Relaxed surfaces of MoPaTi2Zr4Se16 (C2/m)

Miller indices refer to the conventional cell with roughly a = 12.9 Å, b = 14.9 Å, c = 8.9 Å, beta = 136.2°. A slab's termination, or an adsorbate's site, needn't be the most stable one. Unless it was free, the lattice is the bulk crystal's, which may come from another functional.

A (001) slab (2 Mo, 2 Pa, 32 Se, 4 Ti and 8 Zr atoms, net moment 6 μB), relaxed in r2SCAN+rVV10:
48
Lattice="9.898 0 0 -1.397 9.799 0 0 0 24.9051" pbc="T T F"
Se 1.363 1.571 7.747
Se 7.826 0.49 7.803
Se 5.055 2.744 7.819
Se 8.419 4.024 7.827
Se 2.003 5.392 7.819
Se 5.751 6.63 7.761
Se -0.62 7.817 7.803
Se 2.796 8.902 7.827
Zr 3.446 1.106 9.332
Zr 0.609 3.567 9.332
Pa 4.249 4.897 9.312
Ti 7.159 2.376 9.374
Zr 7.892 6.23 9.384
Ti 1.342 7.423 9.374
Zr 5.054 8.693 9.384
Mo 8.499 9.796 9.374
Se 5.7 0.888 10.903
Se 9.124 1.992 10.932
Se 2.772 3.195 10.926
Se 6.46 4.414 10.871
Se 0.075 5.768 10.903
Se 3.458 7.018 10.871
Se 0.685 9.314 10.932
Se 7.126 8.214 10.982
Se 5.618 6.475 13.923
Se 7.681 0.477 14.034
Se 1.471 1.695 13.979
Se 5.017 2.898 13.973
Se 8.441 4.002 14.002
Se 2.161 5.376 13.973
Se -0.612 7.671 14.034
Se 2.771 8.921 14.002
Ti 6.982 2.515 15.531
Mo 4.245 4.893 15.531
Zr 7.69 5.997 15.521
Ti 1.504 7.267 15.531
Zr 4.851 8.459 15.521
Zr 3.634 1.323 15.573
Zr 0.797 3.784 15.573
Pa 8.495 9.792 15.594
Se 5.722 0.866 17.079
Se 9.086 2.146 17.086
Se 6.314 4.401 17.102
Se 0.05 5.787 17.079
Se 3.465 6.872 17.102
Se 6.992 8.06 17.144
Se 0.842 9.298 17.086
Se 2.88 3.319 17.158
